Relaxed structures from a DFT study of the reaction Si-O + H2O → Si-OH + H-O of one molecule with one Si-O bond in organosilicate glass (SiCOH) with one methyl group to three Si (modelled as Si30C10O55H30)

They can include metastable forms, forms that only their symmetry keeps from distorting, and reference structures, such as a clean host or a free molecule. Many lattices were held, and may come from another functional. Learned potentials proposed many of the starting structures, and made any amorphous part.

A cell of the film with the gas or its products, at a minimum along the reaction's path (10 C, 32 H, 56 O and 30 Si atoms), relaxed in r2SCAN+rVV10:
128
Lattice="12.0529 -0.1665 0.149 -0.1665 11.8521 0.194 0.1479 0.1981 12.4905" pbc="T T T"
O 10.459 0.078 0.204
H 2.993 3.977 0.507
O 3.845 9.129 0.484
C 8.4 9.467 0.478
H 9.476 9.647 0.505
O 4.266 1.166 0.626
Si 2.689 1.565 0.692
Si 8.781 5.374 0.723
H 7.912 10.312 0.967
O 6.697 2.083 1.118
H 1.378 3.591 1.134
O 5.72 7.352 1.082
H 8.183 8.574 1.068
C 2.437 3.318 1.183
H 10.312 7.24 1.172
O 9.355 2.14 1.377
Si 10.16 0.765 1.634
H 2.845 6.331 1.608
O 1.928 0.544 1.733
Si 5.493 1.149 1.651
O 7.972 4.327 1.676
Si 4.449 8.188 1.669
C 9.773 6.501 1.772
Si 7.952 2.744 1.907
O 5.885 11.494 2.076
H 2.796 3.498 2.202
H 10.51 5.899 2.314
C 3.186 7.049 2.359
O 11.517 1.089 2.46
H 9.164 7.03 2.511
O 9.05 11.604 2.643
H 2.316 7.609 2.715
Si 0.781 0.476 2.874
O 5.014 9.122 2.88
O 4.958 1.7 3.094
H 11.806 7.729 3.117
H 3.599 6.487 3.203
Si 5.752 10.465 3.332
O 0.17 10.805 3.401
O 7.816 2.393 3.467
O 7.245 10.148 3.887
Si 8.641 10.952 4.06
O 1.319 1.178 4.224
C 11.804 7.917 4.193
H 0.743 7.838 4.438
O 9.796 9.933 4.503
O 4.895 11.232 4.495
Si 4.987 0.988 4.556
Si 11.407 9.663 4.579
H 11.078 7.239 4.653
O 8.635 0.326 4.925
Si 7.833 1.739 4.931
O 3.706 1.458 5.39
O 6.298 1.471 5.383
H 6.263 7.795 5.407
Si 2.087 1.494 5.62
H 1.807 3.936 5.55
O 8.554 2.799 5.89
H 6.973 6.237 5.867
H 5.226 6.448 5.947
C 6.181 6.956 6.105
O 11.843 10.01 6.098
C 1.575 3.132 6.256
H 0.496 3.139 6.446
H 4.716 3.036 6.485
O 1.786 0.344 6.715
O 5.007 3.893 6.826
H 11.982 6.652 6.953
H 2.089 3.347 7.199
H 5.901 3.729 7.167
Si 8.945 3.218 7.389
O 9.73 4.626 7.369
H 0.766 5.45 7.559
Si 11.343 10.118 7.624
C 0.068 6.272 7.741
Si 6.342 7.532 7.838
O 10.512 11.486 7.841
O 3.222 10.287 7.886
O 9.875 2.062 8.045
O 7.787 8.272 8.033
O 10.397 8.863 7.967
O 8.118 0.064 8.248
O 7.563 3.332 8.237
O 5.197 8.63 8.183
Si 1.95 11.242 8.158
H 3.541 4.776 8.402
O 0.626 10.318 8.401
Si 9.655 0.519 8.499
Si 10.521 5.481 8.531
H 0.528 6.958 8.458
Si 9.185 8.222 8.832
Si 4.482 9.902 8.84
O 6.21 6.284 8.882
O 5.453 11.201 8.88
O 9.573 6.676 9.089
H 3.093 6.278 9.239
O 2.458 0.278 9.283
C 3.545 5.289 9.367
Si 6.762 11.837 9.565
Si 7.168 3.014 9.794
O 10.73 4.463 9.77
O 6.653 1.488 9.911
Si 5.28 5.452 9.931
O 9.881 0.408 10.099
H 2.936 4.719 10.078
O 5.978 4.002 10.199
O 9.064 9.062 10.209
O 3.968 9.53 10.324
O 0.272 0.348 10.62
O 8.506 3.233 10.687
H 1.287 8.026 10.668
Si 1.867 0.264 10.791
O 7.222 10.915 10.799
Si 10.021 3.73 11.014
Si 10.95 0.852 11.223
O 6.712 8.401 11.19
O 10.978 2.463 11.336
Si 7.899 9.518 11.264
O 5.303 6.212 11.382
H 2.481 7.02 11.511
C 1.922 7.96 11.558
O 2.311 1.546 11.661
Si 3.045 9.415 11.653
O 2.146 10.771 11.756
Si 6.425 7.108 12.119
O 9.956 4.757 12.253
O 7.824 6.319 12.294
H 1.263 7.923 12.432

A cell of the film with the gas or its products, at a minimum along the reaction's path (10 C, 32 H, 56 O and 30 Si atoms), relaxed in r2SCAN+rVV10:
128
Lattice="12.0529 -0.1665 0.149 -0.1665 11.8521 0.194 0.1479 0.1981 12.4905" pbc="T T T"
O 10.043 0.252 0.181
H 2.332 3.898 0.517
Si 8.715 5.425 0.473
O 3.914 8.923 0.506
C 8.486 9.449 0.621
H 9.56 9.611 0.732
H 0.727 3.228 0.856
O 5.872 7.191 0.908
Si 2.496 1.525 1.024
O 7.633 4.341 1.034
H 8.221 8.511 1.111
H 7.97 10.257 1.143
C 1.776 3.21 1.163
O 4.063 1.567 1.415
O 6.645 1.955 1.376
O 9.263 2.374 1.49
Si 9.906 0.905 1.65
H 2.996 6.131 1.585
H 10.094 7.135 1.593
Si 4.625 7.968 1.614
Si 7.805 2.973 1.837
C 9.395 6.35 1.89
O 1.737 0.462 2.025
Si 5.454 1.107 2.035
O 5.564 11.367 2.057
H 1.84 3.585 2.191
O 11.323 1.083 2.397
C 3.446 6.767 2.353
O 8.917 -0.021 2.521
H 9.926 5.654 2.549
H 8.581 6.795 2.47
O 5.277 8.861 2.813
H 2.641 7.287 2.882
Si 0.431 0.381 2.979
H 3.962 6.119 3.068
Si 5.587 10.339 3.328
O 7.736 3.235 3.429
O 11.778 10.543 3.503
O 5.453 1.385 3.649
H 9.691 8.069 3.643
H 11.34 7.542 4.013
O 7.037 10.43 4.072
Si 8.301 11.438 4.221
C 10.491 8.124 4.38
O 4.443 10.833 4.389
O 0.671 0.979 4.466
Si 10.917 9.864 4.721
Si 4.637 0.502 4.779
O 8.064 0.944 4.811
O 3.202 1.22 4.818
Si 7.798 2.543 4.882
O 9.533 10.714 4.967
H 5.688 3.121 5.105
H 1.451 3.825 5.252
H 10.124 7.657 5.302
H 6.856 8.297 5.396
Si 1.782 1.407 5.579
H 5.495 7.183 5.588
O 6.431 2.944 5.696
O 9.003 3.192 5.728
H 7.158 6.573 5.69
C 6.504 7.416 5.941
C 1.465 3.136 6.102
O 11.825 9.949 6.068
O 5.36 0.486 6.215
H 5.795 1.316 6.471
H 0.49 3.193 6.599
H 2.222 3.475 6.816
O 1.831 0.459 6.893
H 0.159 6.99 6.887
Si 9.306 3.371 7.298
O 10.123 4.748 7.454
Si 11.487 10.094 7.638
H 1.076 5.683 7.656
O 10.177 2.109 7.835
C 0.35 6.481 7.838
Si 6.523 7.718 7.752
O 10.734 11.498 7.852
O 3.415 10.516 8.035
O 7.924 3.386 8.143
O 10.539 8.875 8.072
O 7.97 8.319 8.192
O 5.369 8.78 8.171
O 8.361 0.158 8.273
H 3.893 4.356 8.284
Si 2.034 11.304 8.29
Si 9.911 0.626 8.431
O 0.804 10.232 8.358
O 6.284 6.314 8.541
H 0.796 7.211 8.518
Si 10.848 5.597 8.646
H 3.228 5.882 8.893
Si 4.676 10.015 8.932
Si 9.369 8.242 8.983
O 5.711 11.243 9.113
C 3.822 5.004 9.164
O 9.804 6.702 9.231
Si 7.218 0.095 9.448
O 2.317 0.259 9.502
Si 7.511 3.121 9.691
Si 5.51 5.484 9.7
O 11.135 4.535 9.843
O 6.921 1.628 9.885
H 3.287 4.45 9.942
O 10.216 0.62 10.013
O 6.374 4.168 10.1
O 9.266 9.089 10.358
O 4.113 9.534 10.368
H 1.557 7.771 10.507
O 8.848 3.297 10.589
O 7.618 11.123 10.906
Si 10.318 3.821 11.036
O 5.444 6.404 11.046
O 0.321 0.282 11.206
O 6.791 8.662 11.172
H 2.813 6.808 11.309
Si 1.744 11.94 11.258
Si 11.009 0.944 11.365
C 2.174 7.69 11.407
Si 8.094 9.642 11.361
O 11.22 2.551 11.497
Si 3.161 9.226 11.641
O 2.136 10.479 11.806
O 8.008 6.506 11.901
Si 6.554 7.227 11.881
O 2.613 1.22 11.969
O 10.109 4.892 12.221
H 1.497 7.536 12.255

A cell of the film after the reaction (10 C, 32 H, 56 O and 30 Si atoms), relaxed in r2SCAN+rVV10:
128
Lattice="12.0529 -0.1665 0.149 -0.1665 11.8521 0.194 0.1479 0.1981 12.4905" pbc="T T T"
O 10.022 0.236 0.184
Si 8.716 5.423 0.511
O 3.99 9.017 0.522
H 2.414 3.937 0.613
C 8.345 9.52 0.553
H 9.416 9.684 0.68
O 5.864 7.2 0.916
H 0.8 3.326 1.023
H 7.822 10.361 1.015
Si 2.495 1.547 1.055
O 7.646 4.376 1.15
H 8.063 8.616 1.096
C 1.864 3.258 1.272
O 4.073 1.475 1.387
O 6.626 1.985 1.436
O 9.238 2.362 1.48
H 2.943 6.241 1.526
H 10.078 7.238 1.478
Si 4.64 8.01 1.627
Si 9.883 0.899 1.651
C 9.419 6.448 1.844
Si 7.806 2.978 1.908
O 1.72 0.487 2.044
Si 5.455 1.104 2.084
O 5.618 11.368 2.148
H 2 3.604 2.302
C 3.402 6.843 2.316
O 11.308 1.076 2.379
H 8.607 6.899 2.421
O 8.915 -0.024 2.547
H 9.994 5.812 2.526
H 2.608 7.38 2.844
O 5.296 8.863 2.853
Si 0.407 0.389 2.986
H 3.881 6.158 3.023
Si 5.654 10.322 3.4
O 7.79 3.192 3.498
O 11.8 10.534 3.505
H 9.741 8.061 3.647
O 5.401 1.395 3.69
H 11.366 7.522 4.088
O 7.12 10.351 4.11
Si 8.332 11.424 4.255
C 10.512 8.123 4.412
O 0.575 0.993 4.484
O 4.573 10.812 4.53
O 3.087 1.061 4.718
Si 10.953 9.862 4.736
Si 4.586 0.517 4.796
O 8.013 0.892 4.857
Si 7.807 2.513 4.959
O 9.588 10.737 4.995
H 1.577 3.807 5.183
H 10.108 7.678 5.329
H 6.737 8.203 5.391
Si 1.739 1.384 5.556
O 9.105 3.115 5.729
H 7.028 6.487 5.734
H 5.373 7.106 5.676
O 6.514 2.984 5.785
C 1.55 3.14 6.049
C 6.396 7.347 5.98
O 11.87 9.936 6.081
H 5.959 2.288 6.184
O 5.149 0.808 6.285
H 0.588 3.279 6.553
H 2.34 3.438 6.745
O 1.8 0.472 6.903
H 5.449 0.17 6.956
H 0.244 7.01 6.993
Si 9.398 3.37 7.286
O 10.225 4.749 7.395
Si 11.511 10.087 7.645
H 1.117 5.704 7.809
Si 6.493 7.702 7.776
O 10.265 2.127 7.883
O 10.804 11.513 7.863
C 0.377 6.497 7.951
O 3.405 10.54 8.019
O 7.942 8.359 8.135
O 10.528 8.893 8.067
O 8.424 0.167 8.169
O 8.041 3.445 8.169
H 3.938 4.424 8.178
O 5.319 8.747 8.223
Si 2.015 11.326 8.299
Si 9.964 0.634 8.422
O 0.82 10.218 8.382
Si 10.841 5.597 8.646
O 6.322 6.332 8.629
H 0.774 7.222 8.664
O 5.751 11.299 8.764
H 3.258 5.913 8.855
Si 9.336 8.243 8.94
Si 4.686 10.058 8.896
C 3.833 5.013 9.095
O 9.748 6.695 9.157
Si 7.234 0.094 9.283
O 2.318 0.281 9.509
Si 7.531 3.109 9.667
Si 5.504 5.446 9.712
O 6.93 1.605 9.762
H 3.264 4.419 9.816
O 11.044 4.533 9.856
O 10.161 0.578 10.023
O 6.351 4.111 10.063
H 1.81 7.942 10.319
O 9.217 9.057 10.334
O 4.245 9.812 10.421
O 8.799 3.248 10.666
O 7.47 11.032 10.73
Si 10.275 3.795 11.065
O 5.413 6.3 11.104
O 6.744 8.565 11.114
O 0.291 0.251 11.171
H 2.997 6.95 11.193
C 2.343 7.822 11.267
Si 8 9.601 11.284
Si 1.725 11.992 11.267
Si 10.98 0.919 11.361
O 11.203 2.525 11.479
Si 3.266 9.365 11.649
O 7.987 6.452 11.913
Si 6.53 7.161 11.893
O 2.187 10.564 11.853
O 2.517 1.317 11.976
H 1.591 7.631 12.041
O 10.094 4.855 12.264

A cell of the film after the gas was taken out (10 C, 30 H, 55 O and 30 Si atoms), relaxed in r2SCAN+rVV10:
125
Lattice="12.0529 -0.1665 0.149 -0.1665 11.8521 0.194 0.1479 0.1981 12.4905" pbc="T T T"
O 10.456 0.08 0.204
H 2.979 3.976 0.506
O 3.836 9.144 0.491
C 8.396 9.468 0.485
H 9.472 9.644 0.517
O 4.265 1.166 0.635
Si 2.687 1.561 0.695
Si 8.766 5.38 0.723
H 7.909 10.315 0.972
O 6.696 2.084 1.119
H 1.365 3.582 1.132
O 5.7 7.358 1.081
H 8.173 8.576 1.075
C 2.426 3.314 1.182
H 10.291 7.252 1.17
O 9.351 2.143 1.374
Si 10.153 0.768 1.633
H 2.83 6.35 1.618
O 1.921 0.541 1.733
Si 5.492 1.154 1.66
O 7.965 4.331 1.679
Si 4.439 8.205 1.678
C 9.753 6.514 1.77
Si 7.949 2.747 1.909
O 5.884 11.499 2.084
H 2.783 3.497 2.201
H 10.49 5.912 2.313
C 3.172 7.069 2.368
O 11.511 1.09 2.457
H 9.143 7.043 2.508
O 9.044 11.609 2.647
H 2.304 7.63 2.725
Si 0.772 0.474 2.872
O 5.006 9.135 2.891
O 4.962 1.713 3.099
H 11.785 7.729 3.124
H 3.585 6.506 3.212
Si 5.75 10.477 3.345
O 0.161 10.801 3.396
O 7.818 2.4 3.469
O 7.245 10.141 3.888
Si 8.633 10.96 4.066
O 1.295 1.174 4.225
C 11.787 7.919 4.199
H 0.726 7.837 4.441
O 9.791 9.946 4.517
O 4.914 11.255 4.513
Si 4.985 1.016 4.571
Si 11.4 9.668 4.582
H 11.06 7.245 4.663
O 8.611 0.33 4.929
Si 7.826 1.755 4.939
O 3.68 1.461 5.369
O 6.289 1.518 5.394
H 6.312 7.748 5.402
Si 2.075 1.486 5.617
H 1.756 3.928 5.579
O 8.568 2.808 5.888
H 6.936 6.167 5.905
H 5.196 6.49 5.965
C 6.185 6.933 6.122
O 11.847 10.013 6.099
C 1.524 3.108 6.266
H 0.44 3.096 6.43
O 1.79 0.329 6.711
H 11.987 6.656 6.966
H 2.004 3.313 7.228
Si 8.946 3.224 7.392
O 9.735 4.633 7.37
H 0.762 5.446 7.567
Si 11.352 10.124 7.628
C 0.07 6.272 7.752
Si 6.366 7.541 7.846
O 10.52 11.488 7.848
O 3.23 10.279 7.893
O 9.889 2.067 8.037
O 7.806 8.29 8.015
O 10.411 8.865 7.975
O 5.207 8.622 8.188
Si 1.959 11.237 8.158
O 8.126 0.069 8.256
O 7.584 3.333 8.256
H 3.667 4.702 8.313
O 0.635 10.314 8.405
Si 9.663 0.529 8.5
Si 10.518 5.483 8.537
H 0.532 6.953 8.473
Si 9.195 8.23 8.833
Si 4.493 9.899 8.845
O 6.264 6.296 8.896
O 5.465 11.195 8.883
H 3.152 6.213 9.079
O 9.573 6.683 9.091
O 2.465 0.28 9.281
C 3.626 5.243 9.264
Si 6.769 11.842 9.57
Si 7.186 3.009 9.799
O 10.725 4.468 9.778
O 6.65 1.489 9.918
H 2.989 4.671 9.948
Si 5.326 5.454 9.926
O 9.887 0.422 10.102
O 6.009 4.009 10.225
O 9.06 9.067 10.211
O 3.981 9.527 10.329
O 0.275 0.357 10.62
O 8.515 3.214 10.709
H 1.305 8.018 10.656
Si 1.869 0.263 10.787
O 7.225 10.924 10.809
Si 10.024 3.731 11.026
Si 10.954 0.861 11.228
O 6.707 8.41 11.195
O 10.992 2.473 11.349
Si 7.898 9.525 11.27
O 5.283 6.231 11.365
H 2.514 7.016 11.485
C 1.942 7.946 11.545
O 2.322 1.54 11.659
Si 3.048 9.415 11.652
O 2.139 10.763 11.745
Si 6.408 7.117 12.119
O 9.948 4.767 12.257
O 7.799 6.315 12.295
H 1.283 7.888 12.419

A cell of the film with the gas or its products, at a minimum along the reaction's path (10 C, 32 H, 56 O and 30 Si atoms), relaxed in r2SCAN+rVV10:
128
Lattice="12.0529 -0.1665 0.149 -0.1665 11.8521 0.194 0.1479 0.1981 12.4905" pbc="T T T"
O 10.457 0.089 0.305
O 3.837 9.195 0.461
C 8.284 9.512 0.456
H 9.37 9.617 0.462
O 4.354 1.184 0.832
H 2.947 3.927 0.793
Si 2.745 1.491 0.864
Si 8.618 5.32 0.874
H 7.864 10.416 0.898
O 5.393 7.124 0.987
H 8.015 8.673 1.104
H 10.058 7.268 1.309
O 6.799 1.909 1.388
C 2.42 3.208 1.43
H 1.35 3.441 1.392
H 2.432 6.573 1.649
Si 4.319 8.159 1.629
O 9.438 2.107 1.662
O 1.998 0.389 1.818
Si 10.208 0.69 1.775
Si 5.542 1.005 1.893
O 7.907 4.228 1.874
C 9.527 6.527 1.913
Si 8.019 2.664 2.186
O 5.894 11.336 2.183
C 2.903 7.251 2.366
H 2.766 3.352 2.459
H 10.264 5.974 2.504
O 11.592 0.935 2.574
H 8.87 7.056 2.612
H 2.148 7.961 2.715
O 9.093 11.49 2.728
O 5.063 8.955 2.851
Si 0.857 0.324 2.975
H 3.235 6.659 3.225
O 5.017 1.491 3.345
H 11.832 7.543 3.321
Si 5.82 10.253 3.397
O 0.269 10.649 3.509
O 7.83 2.302 3.728
O 7.334 9.91 3.873
Si 8.69 10.771 4.114
O 1.404 1.065 4.293
C 11.855 7.774 4.389
H 0.79 7.674 4.628
O 9.872 9.782 4.551
O 5.04 10.978 4.636
Si 11.48 9.541 4.701
Si 5.068 0.72 4.789
H 11.11 7.142 4.883
O 8.622 0.097 5.008
Si 7.881 1.535 5.148
H 6.448 7.946 5.242
H 2.297 3.86 5.33
O 3.736 1.063 5.584
O 6.352 1.256 5.613
Si 2.156 1.426 5.686
H 5.141 6.852 5.728
H 6.826 6.304 5.776
C 6.167 7.162 5.949
O 8.699 2.512 6.099
C 1.879 3.191 6.089
H 0.805 3.393 6.167
O 11.878 9.969 6.211
O 1.598 0.485 6.878
H 2.342 3.43 7.052
H 11.932 6.642 7.064
O 9.728 4.517 7.451
Si 8.973 3.091 7.578
H 0.669 5.433 7.706
Si 6.328 7.731 7.687
Si 11.326 10.114 7.721
H 3.425 5.404 7.919
O 7.775 8.46 7.903
O 3.12 10.396 7.88
O 10.443 11.449 7.885
C 12.029 6.098 8.007
O 5.142 8.774 8.063
O 10.418 8.835 8.068
O 8.111 0.102 8.329
O 9.97 2.031 8.322
Si 1.866 11.339 8.255
O 7.592 3.184 8.357
O 0.573 10.387 8.547
Si 9.657 0.474 8.635
Si 10.405 5.476 8.593
H 0.42 6.947 8.589
O 6.228 6.478 8.712
Si 9.102 8.246 8.803
Si 4.425 10.018 8.774
O 5.394 11.311 8.766
C 3.469 5.753 8.956
O 9.374 6.669 8.989
H 3.136 6.795 8.969
O 2.453 0.355 9.371
O 5.653 4.054 9.522
H 2.757 5.159 9.539
Si 5.187 5.592 9.593
Si 6.681 11.875 9.555
Si 6.921 3.076 9.882
O 10.593 4.582 9.929
O 6.535 1.48 9.961
O 9.896 0.224 10.224
O 8.925 9.016 10.212
O 3.968 9.641 10.284
H 1.389 8.021 10.554
O 7.037 10.844 10.747
O 0.305 0.58 10.758
O 8.288 3.427 10.756
Si 1.88 0.334 10.883
Si 9.821 3.796 11.101
O 5.258 6.109 11.149
Si 10.886 0.878 11.319
O 6.62 8.317 11.255
Si 7.758 9.485 11.258
O 10.71 2.473 11.387
H 2.567 7.047 11.454
C 1.981 7.971 11.474
Si 3.048 9.465 11.614
H 5.177 2.805 11.655
O 6.049 3.226 11.697
O 2.476 1.531 11.793
O 2.08 10.773 11.762
Si 6.265 6.969 12.071
H 1.28 7.92 12.314
H 6.521 2.781 12.435
O 9.827 4.734 12.42
O 7.624 6.17 12.421

A cell of the film with the gas or its products, at a minimum along the reaction's path (10 C, 32 H, 56 O and 30 Si atoms), relaxed in r2SCAN+rVV10:
128
Lattice="12.0529 -0.1665 0.149 -0.1665 11.8521 0.194 0.1479 0.1981 12.4905" pbc="T T T"
O 10.442 0.069 0.235
H 2.441 3.972 0.417
O 3.794 9.126 0.511
C 8.383 9.456 0.486
H 9.457 9.645 0.516
H 4.85 4.584 0.582
O 4.223 1.295 0.682
Si 2.619 1.553 0.718
Si 8.735 5.346 0.766
H 7.886 10.295 0.976
O 5.692 7.395 1.088
H 8.172 8.56 1.073
O 6.745 1.983 1.161
C 2.12 3.258 1.183
H 1.028 3.318 1.262
H 10.252 7.21 1.259
O 9.392 2.156 1.438
O 4.941 4.375 1.523
H 2.761 6.36 1.608
O 1.924 0.464 1.745
Si 10.159 0.752 1.67
Si 5.449 1.179 1.7
O 7.908 4.284 1.701
H 5.875 4.558 1.711
Si 4.401 8.19 1.7
C 9.699 6.469 1.843
Si 7.959 2.692 1.956
H 2.573 3.566 2.129
O 5.747 11.479 2.083
H 10.425 5.863 2.397
C 3.143 7.04 2.374
O 11.52 1.036 2.495
H 9.075 6.995 2.571
O 9.009 11.615 2.661
H 2.303 7.611 2.784
Si 0.779 0.401 2.889
O 4.953 9.112 2.927
O 4.973 1.71 3.163
H 3.572 6.423 3.168
H 11.758 7.652 3.189
Si 5.687 10.469 3.355
O 0.144 10.732 3.398
O 7.823 2.385 3.523
O 7.199 10.15 3.867
Si 8.598 10.94 4.068
O 1.315 1.093 4.24
C 11.745 7.868 4.259
H 0.679 7.792 4.518
O 9.751 9.906 4.491
Si 4.976 0.995 4.622
Si 11.359 9.629 4.592
O 4.883 11.235 4.553
H 11.009 7.209 4.73
O 8.601 0.293 4.957
Si 7.82 1.721 4.986
O 3.674 1.437 5.427
O 6.287 1.48 5.447
H 6.281 7.725 5.422
H 1.712 3.88 5.54
Si 2.064 1.447 5.635
O 8.562 2.771 5.938
H 6.9 6.14 5.923
H 5.162 6.473 5.987
C 6.153 6.911 6.143
O 11.792 10.019 6.102
C 1.485 3.075 6.246
H 0.401 3.053 6.404
O 1.761 0.303 6.738
H 11.989 6.634 7.02
H 1.959 3.307 7.205
Si 8.949 3.201 7.434
O 9.735 4.612 7.401
H 0.75 5.415 7.618
Si 11.327 10.097 7.64
C 0.064 6.245 7.805
Si 6.344 7.52 7.864
O 3.214 10.249 7.905
O 10.501 11.456 7.903
O 7.788 8.259 8.031
O 10.391 8.829 7.968
O 9.899 2.049 8.077
O 5.194 8.607 8.212
Si 1.936 11.198 8.171
O 8.109 0.077 8.275
O 7.595 3.321 8.311
H 3.675 4.608 8.367
O 0.618 10.262 8.405
Si 9.649 0.514 8.538
H 0.528 6.921 8.53
Si 10.505 5.463 8.575
Si 9.18 8.208 8.842
O 6.238 6.277 8.919
Si 4.478 9.887 8.859
O 5.446 11.188 8.882
H 3.125 6.127 9.094
O 9.555 6.663 9.12
O 2.437 0.23 9.3
C 3.62 5.173 9.304
Si 6.744 11.833 9.58
Si 7.183 2.984 9.846
O 10.693 4.451 9.822
O 6.619 1.473 9.946
H 2.995 4.603 10
Si 5.318 5.429 9.954
O 9.851 0.416 10.144
O 9.056 9.064 10.21
O 6.023 4.002 10.283
O 3.979 9.528 10.352
O 0.243 0.327 10.629
H 1.354 7.934 10.608
Si 1.835 0.21 10.803
O 8.506 3.168 10.77
O 7.2 10.9 10.808
Si 10.01 3.706 11.072
O 6.715 8.378 11.181
Si 10.937 0.844 11.257
Si 7.89 9.512 11.268
O 10.992 2.457 11.387
O 5.27 6.21 11.399
H 2.561 6.962 11.475
C 1.964 7.878 11.517
O 2.312 1.475 11.671
Si 3.025 9.376 11.658
O 2.072 10.693 11.745
Si 6.396 7.121 12.14
O 9.924 4.745 12.302
O 7.765 6.285 12.345
H 1.28 7.801 12.37

A cell of the film with the gas or its products, at a minimum along the reaction's path (10 C, 32 H, 56 O and 30 Si atoms), relaxed in r2SCAN+rVV10:
128
Lattice="12.0529 -0.1665 0.149 -0.1665 11.8521 0.194 0.1479 0.1981 12.4905" pbc="T T T"
O 10.204 0.045 0.257
O 4.12 8.999 0.414
O 4.305 1.114 0.729
H 3.002 3.943 0.702
Si 8.725 5.224 0.706
C 8.196 9.368 0.654
H 9.275 9.444 0.788
Si 2.724 1.524 0.871
H 10.103 7.258 0.852
O 5.635 6.93 1.023
H 7.761 10.319 0.968
O 6.663 2.102 1.311
H 7.813 8.589 1.317
C 2.505 3.267 1.407
H 1.441 3.529 1.431
C 9.658 6.55 1.556
Si 4.586 8.023 1.63
Si 10.114 0.671 1.739
O 9.32 2.069 1.661
Si 5.502 1.064 1.79
H 2.657 6.496 1.777
O 2.006 0.485 1.933
O 8.021 4.289 1.851
Si 7.931 2.721 2.149
H 10.473 6.046 2.087
O 5.984 11.439 2.159
H 9.067 7.098 2.291
O 11.555 0.953 2.418
H 2.926 3.436 2.403
C 3.174 7.183 2.452
H 2.451 7.924 2.811
O 5.361 8.923 2.752
O 9.096 11.484 2.805
Si 0.774 0.407 2.989
H 11.632 7.769 3.081
O 4.897 1.524 3.227
H 3.525 6.609 3.316
Si 5.849 10.322 3.349
O 0.188 10.737 3.561
O 7.689 2.411 3.707
O 7.286 10.133 4.079
C 11.68 7.849 4.17
H 0.61 7.66 4.346
Si 8.678 10.94 4.261
O 1.152 1.174 4.36
O 4.807 10.952 4.437
Si 4.884 0.687 4.627
H 10.921 7.184 4.593
Si 11.421 9.578 4.721
O 9.829 9.951 4.774
O 8.667 0.362 5.066
Si 7.677 1.652 5.133
O 3.573 1.044 5.439
H 6.84 7.964 5.392
O 6.188 1.128 5.472
H 2.125 3.87 5.465
H 5.519 6.806 5.635
Si 2.023 1.427 5.714
H 7.194 6.306 5.913
C 6.489 7.138 6.018
O 8.122 2.723 6.231
C 1.816 3.166 6.245
O 11.939 9.763 6.248
H 0.76 3.35 6.467
O 1.575 0.423 6.907
H 11.749 6.452 6.93
H 2.401 3.367 7.149
O 9.547 4.517 7.511
H 0.628 5.323 7.554
Si 8.735 3.132 7.656
Si 11.361 10.014 7.735
Si 6.364 7.642 7.779
O 10.528 11.403 7.786
C 11.966 5.962 7.885
O 3.16 10.416 7.948
H 3.037 6.291 7.956
O 5.197 8.766 7.964
O 9.768 1.96 8.11
O 10.405 8.791 8.164
O 7.782 8.305 8.254
Si 1.858 11.304 8.304
H 0.394 6.869 8.382
Si 9.713 0.4 8.534
Si 10.414 5.343 8.632
O 0.596 10.303 8.572
O 8.03 11.705 8.555
O 5.981 6.367 8.712
O 7.552 3.312 8.761
Si 4.472 9.942 8.778
O 5.461 11.215 8.882
C 3.125 6.53 9.024
Si 9.194 8.133 9.015
H 2.991 7.602 9.139
O 9.514 6.564 9.205
O 2.351 0.33 9.438
O 4.458 4.218 9.374
H 2.304 6.013 9.529
Si 4.721 5.805 9.595
Si 6.817 11.621 9.635
O 10.678 4.316 9.865
O 10.114 0.278 10.098
O 6.787 1.202 10.138
H 4.877 3.659 10.05
Si 7.35 2.697 10.248
O 4.04 9.443 10.259
O 9.141 8.865 10.46
O 7.167 10.598 10.808
H 1.242 8.196 10.858
Si 1.941 0.23 11.002
O 8.78 2.734 10.989
O 6.27 3.507 11.144
Si 10.189 3.514 11.17
O 5.114 6.096 11.175
O 6.749 8.107 11.237
O 0.178 11.902 11.27
Si 11.029 0.705 11.354
O 11.264 2.32 11.437
Si 7.866 9.274 11.401
H 2.346 7.076 11.681
C 1.931 8.087 11.703
Si 3.23 9.394 11.669
O 2.304 1.554 11.848
O 2.506 10.83 11.887
Si 6.321 6.763 12.018
H 6.247 3.234 12.077
O 7.668 5.87 12.197
O 9.997 4.565 12.377
H 1.346 8.2 12.623
